Relaxed structures: Hf5Pt3

One point defect at a time was put into Hf5Pt3: Hf vacancy (8-fold site); Pt vacancy; Hf-on-Pt antisite. The perfect cell has 32 atoms. Its lattice was held, and the atoms relaxed.

Hf5Pt3 (P63/mcm), relaxed in r2SCAN:
{"group": "P6_3/mcm", "cell": {"a": 8.169, "c": 5.337}, "sites": [["Hf", "4d", "1/3", "2/3", 0], ["Hf", "6g", 0, 0.2457, 0.25], ["Pt", "6g", 0, 0.3972, 0.75]]}

Hf5Pt3 (P63/mcm), relaxed in PBEsol:
{"group": "P6_3/mcm", "cell": {"a": 8.116, "c": 5.3}, "sites": [["Hf", "4d", "1/3", "2/3", 0], ["Hf", "6g", 0, 0.245, 0.25], ["Pt", "6g", 0, 0.3982, 0.75]]}

A neutral Hf vacancy (8-fold site) in Hf5Pt3 (P63/mcm), 32-atom cell, relaxed in r2SCAN:
{"group": "P312", "cell": {"a": 8.169, "c": 10.674}, "sites": [["Hf", "1d", "1/3", "2/3", 0.5], ["Hf", "1e", "2/3", "1/3", 0], ["Hf", "1f", "2/3", "1/3", 0.5], ["Hf", "2h", "1/3", "2/3", 0.2147], ["Hf", "2i", "2/3", "1/3", 0.2485], ["Hf", "6l", 0.0045, 0.2513, 0.6254], ["Hf", "6l", 0.2443, 0.002, 0.1242], ["Pt", "6l", 0.0057, 0.4015, 0.3711], ["Pt", "6l", 0.3939, 0.0012, 0.879]]}

A neutral Hf vacancy (8-fold site) in Hf5Pt3 (P63/mcm), 32-atom cell, relaxed in PBEsol:
{"group": "P312", "cell": {"a": 8.116, "c": 10.6}, "sites": [["Hf", "1a", 0, 0, 0], ["Hf", "1b", 0, 0, 0.5], ["Hf", "1f", "2/3", "1/3", 0.5], ["Hf", "2g", 0, 0, 0.249], ["Hf", "2i", "2/3", "1/3", 0.214], ["Hf", "6l", 0.0827, 0.4203, 0.6253], ["Hf", "6l", 0.0915, 0.4227, 0.1243], ["Pt", "6l", 0.3327, 0.0608, 0.8795], ["Pt", "6l", 0.339, 0.0691, 0.3713]]}

A neutral Pt vacancy in Hf5Pt3 (P63/mcm), 32-atom cell, relaxed in r2SCAN:
{"group": "Amm2", "cell": {"a": 10.674, "b": 14.149, "c": 8.169}, "sites": [["Hf", "2a", 0, 0, 0.2435], ["Hf", "2b", 0.5, 0, 0.2345], ["Hf", "4c", 0.2397, 0, 0.7571], ["Hf", "4d", 0, 0.1238, 0.8741], ["Hf", "4e", 0.5, 0.1292, 0.8857], ["Hf", "8f", 0.1274, 0.1707, 0.4977], ["Hf", "8f", 0.2506, 0.1241, 0.1247], ["Hf", "8f", 0.3747, 0.1536, 0.5018], ["Pt", "2a", 0, 0, 0.5987], ["Pt", "4c", 0.2414, 0, 0.3952], ["Pt", "4d", 0, 0.2, 0.1953], ["Pt", "4e", 0.5, 0.1983, 0.2021], ["Pt", "8f", 0.2604, 0.1971, 0.8013]]}

A neutral Pt vacancy in Hf5Pt3 (P63/mcm), 32-atom cell, relaxed in PBEsol:
{"group": "Amm2", "cell": {"a": 10.6, "b": 14.058, "c": 8.116}, "sites": [["Hf", "2a", 0, 0, 0.2373], ["Hf", "2b", 0.5, 0, 0.2421], ["Hf", "4c", 0.2598, 0, 0.7588], ["Hf", "4d", 0, 0.1278, 0.8865], ["Hf", "4e", 0.5, 0.1227, 0.8745], ["Hf", "8f", 0.1251, 0.1531, 0.501], ["Hf", "8f", 0.249, 0.124, 0.124], ["Hf", "8f", 0.373, 0.1709, 0.4984], ["Pt", "2b", 0.5, 0, 0.5964], ["Pt", "4c", 0.2602, 0, 0.3949], ["Pt", "4d", 0, 0.2008, 0.2021], ["Pt", "4e", 0.5, 0.1999, 0.196], ["Pt", "8f", 0.2394, 0.1978, 0.8008]]}

A neutral Hf-on-Pt antisite in Hf5Pt3 (P63/mcm), 32-atom cell, relaxed in r2SCAN:
{"group": "Amm2", "cell": {"a": 10.674, "b": 14.149, "c": 8.169}, "sites": [["Hf", "2a", 0, 0, 0.2414], ["Hf", "2b", 0.5, 0, 0.2364], ["Hf", "2b", 0.5, 0, 0.5867], ["Hf", "4c", 0.2447, 0, 0.7616], ["Hf", "4d", 0, 0.124, 0.8764], ["Hf", "4e", 0.5, 0.1139, 0.8747], ["Hf", "8f", 0.1254, 0.1649, 0.4969], ["Hf", "8f", 0.248, 0.1205, 0.1264], ["Hf", "8f", 0.3729, 0.1747, 0.5042], ["Pt", "2a", 0, 0, 0.5995], ["Pt", "4c", 0.2497, 0, 0.3946], ["Pt", "4d", 0, 0.1991, 0.1956], ["Pt", "4e", 0.5, 0.1958, 0.2032], ["Pt", "8f", 0.2459, 0.1974, 0.8035]]}

A neutral Hf-on-Pt antisite in Hf5Pt3 (P63/mcm), 32-atom cell, relaxed in PBEsol:
{"group": "Amm2", "cell": {"a": 10.6, "b": 14.058, "c": 8.116}, "sites": [["Hf", "2a", 0, 0, 0.2445], ["Hf", "2a", 0, 0, 0.5955], ["Hf", "2b", 0.5, 0, 0.2428], ["Hf", "4c", 0.2561, 0, 0.7621], ["Hf", "4d", 0, 0.1158, 0.8784], ["Hf", "4e", 0.5, 0.1229, 0.8767], ["Hf", "8f", 0.1264, 0.1716, 0.5006], ["Hf", "8f", 0.2508, 0.1208, 0.1251], ["Hf", "8f", 0.3747, 0.1663, 0.4974], ["Pt", "2b", 0.5, 0, 0.5967], ["Pt", "4c", 0.2511, 0, 0.3956], ["Pt", "4d", 0, 0.1983, 0.2013], ["Pt", "4e", 0.5, 0.1997, 0.1962], ["Pt", "8f", 0.253, 0.1979, 0.8019]]}
